Relaxed structures: F-43m BeTe(110) on Fd-3m Si(110)

3 cells of BeTe(110) on 3 of Si(110), with [1-1-2] along [1-1-2]; the film is strained by −3.8% and −3.8% in the plane and +2.3% along its normal. The learned potential PET-MAD placed the film on the substrate, for up to three pairs of terminations. DFT then relaxed up to 6 Å on each side of the interface, with the rest of the substrate held and the rest of the film rigid, and the same atoms of each slab alone.

The interface (30 Be, 6 H, 72 Si and 30 Te atoms), relaxed in r2SCAN+rVV10:
138
Lattice="3.8403 5.431 0 -7.6806 5.431 0 0 0 56" pbc="T T F"
H 0.008 2.223 6.531
H -5.749 4.58 6.531
H -1.909 4.58 6.531
H 1.932 4.58 6.531
H -3.832 7.654 6.531
H 0.008 7.654 6.531
Si 0.008 1.355 7.747
Si -5.753 5.451 7.746
Si -1.913 5.451 7.746
Si 1.927 5.451 7.746
Si -3.832 6.786 7.747
Si 0.008 6.786 7.747
Si -3.835 2.723 9.647
Si 0.006 2.723 9.647
Si -5.754 4.077 9.645
Si -1.914 4.077 9.645
Si 1.927 4.077 9.645
Si -3.835 8.154 9.647
Si 0.004 1.359 11.559
Si -5.758 5.435 11.561
Si -1.918 5.435 11.561
Si 1.922 5.435 11.561
Si -3.836 6.79 11.559
Si 0.004 6.79 11.559
Si -3.84 2.716 13.474
Si 0 2.716 13.474
Si -5.76 4.073 13.474
Si -1.92 4.073 13.474
Si 1.92 4.073 13.474
Si -3.84 8.146 13.474
Si 0 1.358 15.394
Si -5.76 5.431 15.394
Si -1.92 5.431 15.394
Si 1.92 5.431 15.394
Si -3.84 6.789 15.394
Si 0 6.789 15.394
Si -3.84 2.716 17.314
Si 0 2.716 17.314
Si -5.76 4.073 17.314
Si -1.92 4.073 17.314
Si 1.92 4.073 17.314
Si -3.84 8.146 17.314
Si 0 1.358 19.234
Si -5.76 5.431 19.234
Si -1.92 5.431 19.234
Si 1.92 5.431 19.234
Si -3.84 6.789 19.234
Si 0 6.789 19.234
Si -3.84 2.716 21.154
Si 0 2.716 21.154
Si -5.76 4.073 21.154
Si -1.92 4.073 21.154
Si 1.92 4.073 21.154
Si -3.84 8.146 21.154
Si 0 1.358 23.075
Si -5.76 5.431 23.075
Si -1.92 5.431 23.075
Si 1.92 5.431 23.075
Si -3.84 6.789 23.075
Si 0 6.789 23.075
Si 0.02 2.752 25.003
Si -1.948 4.054 25.025
Si 1.958 4.073 24.956
Si -3.837 8.117 25.006
Si -0.037 8.139 24.975
Si -1.944 9.507 25.001
Si 1.988 5.507 26.783
Si -0.054 6.628 26.771
Si -5.769 5.442 26.931
Si 0.041 1.427 26.95
Si -2.012 5.347 26.997
Si -3.855 6.8 26.962
Si -0.009 8.059 28.546
Si 0.077 3.01 28.724
Si 2.057 4.345 28.747
Si -1.985 9.311 28.697
Si -3.964 8.101 28.917
Si -2.019 4.046 29.007
Be 1.683 5.119 30.805
Te -0.059 6.772 30.855
Be -4.593 7.214 30.861
Be -3.075 3.719 30.988
Te -5.188 4.895 30.993
Te 0.932 2.829 31.199
Te 2.905 5.618 32.941
Be -1.385 6.296 32.963
Te -3.386 7.556 32.955
Be -2.732 9.832 32.972
Te -2.054 4.015 33.096
Be -0.295 2.446 33.164
Te -5.342 4.84 35.019
Be 1.739 5.253 35.022
Te -0.175 6.676 35.022
Be -4.618 7.106 35.015
Te 1.071 2.972 35.069
Be -3.367 3.53 35.051
Be -0.162 2.58 37.07
Te -2.127 3.923 37.069
Te 2.994 5.733 37.069
Be -1.443 6.2 37.07
Te -3.407 7.543 37.069
Be -2.723 9.821 37.07
Te 1.073 3.017 39.111
Be -3.363 3.485 39.112
Te -5.327 4.828 39.111
Be 1.758 5.295 39.112
Te -0.207 6.638 39.111
Be -4.643 7.105 39.112
Be -0.162 2.58 41.153
Te -2.127 3.923 41.152
Te 2.994 5.733 41.152
Be -1.443 6.2 41.153
Te -3.407 7.543 41.152
Be -2.723 9.821 41.153
Te 1.073 3.017 43.194
Be -3.363 3.485 43.195
Te -5.327 4.828 43.194
Be 1.758 5.295 43.195
Te -0.207 6.638 43.194
Be -4.643 7.105 43.195
Be -0.177 2.577 45.198
Te -2.141 3.918 45.242
Te 2.979 5.729 45.242
Be -1.457 6.197 45.198
Te -3.421 7.539 45.242
Be -2.737 9.818 45.198
Te 1.064 3.016 47.224
Te -5.336 4.826 47.224
Te -0.216 6.636 47.224
Be -3.352 3.492 47.344
Be 1.768 5.302 47.344
Be -4.632 7.112 47.344
Be -0.576 2.433 48.816
Be -1.856 6.054 48.816
Be -3.136 9.674 48.816
Te -2.271 3.871 49.503
Te 2.85 5.682 49.503
Te -3.551 7.492 49.503

The strained slab of F-43m BeTe(110) alone (30 Be and 30 Te atoms), relaxed in r2SCAN+rVV10:
60
Lattice="3.8403 5.431 0 -7.6806 5.431 0 0 0 32" pbc="T T F"
Te 0.929 2.957 6.62
Te -5.471 4.767 6.62
Te -0.351 6.577 6.62
Be -3.762 3.334 7.294
Be 1.359 5.145 7.293
Be -5.042 6.955 7.293
Be -0.159 2.572 8.787
Be -1.439 6.193 8.788
Be -2.72 9.814 8.788
Te -2.137 3.91 8.897
Te 2.983 5.72 8.897
Te -3.417 7.53 8.897
Te 1.051 3.001 10.884
Be -3.381 3.471 10.929
Te -5.349 4.812 10.884
Be 1.74 5.281 10.929
Te -0.229 6.622 10.884
Be -4.661 7.092 10.929
Be -0.172 2.569 12.94
Te -2.136 3.912 12.939
Te 2.984 5.722 12.939
Be -1.452 6.19 12.94
Te -3.416 7.533 12.939
Be -2.732 9.81 12.94
Te 1.064 3.007 14.981
Be -3.372 3.474 14.982
Te -5.336 4.817 14.981
Be 1.749 5.284 14.982
Te -0.216 6.627 14.981
Be -4.652 7.095 14.982
Be -0.172 2.569 17.024
Te -2.136 3.912 17.022
Te 2.984 5.722 17.022
Be -1.452 6.19 17.024
Te -3.416 7.533 17.022
Be -2.732 9.81 17.024
Te 1.064 3.007 19.064
Be -3.372 3.474 19.065
Te -5.336 4.817 19.064
Be 1.749 5.284 19.065
Te -0.216 6.627 19.064
Be -4.652 7.095 19.065
Be -0.186 2.566 21.069
Te -2.15 3.908 21.112
Te 2.97 5.718 21.112
Be -1.466 6.187 21.069
Te -3.431 7.528 21.112
Be -2.746 9.807 21.069
Te 1.055 3.005 23.094
Te -5.345 4.815 23.094
Te -0.225 6.626 23.094
Be -3.361 3.481 23.214
Be 1.759 5.291 23.214
Be -4.642 7.102 23.214
Be -0.585 2.422 24.686
Be -1.865 6.043 24.686
Be -3.145 9.664 24.686
Te -2.28 3.861 25.373
Te 2.841 5.671 25.373
Te -3.56 7.481 25.373
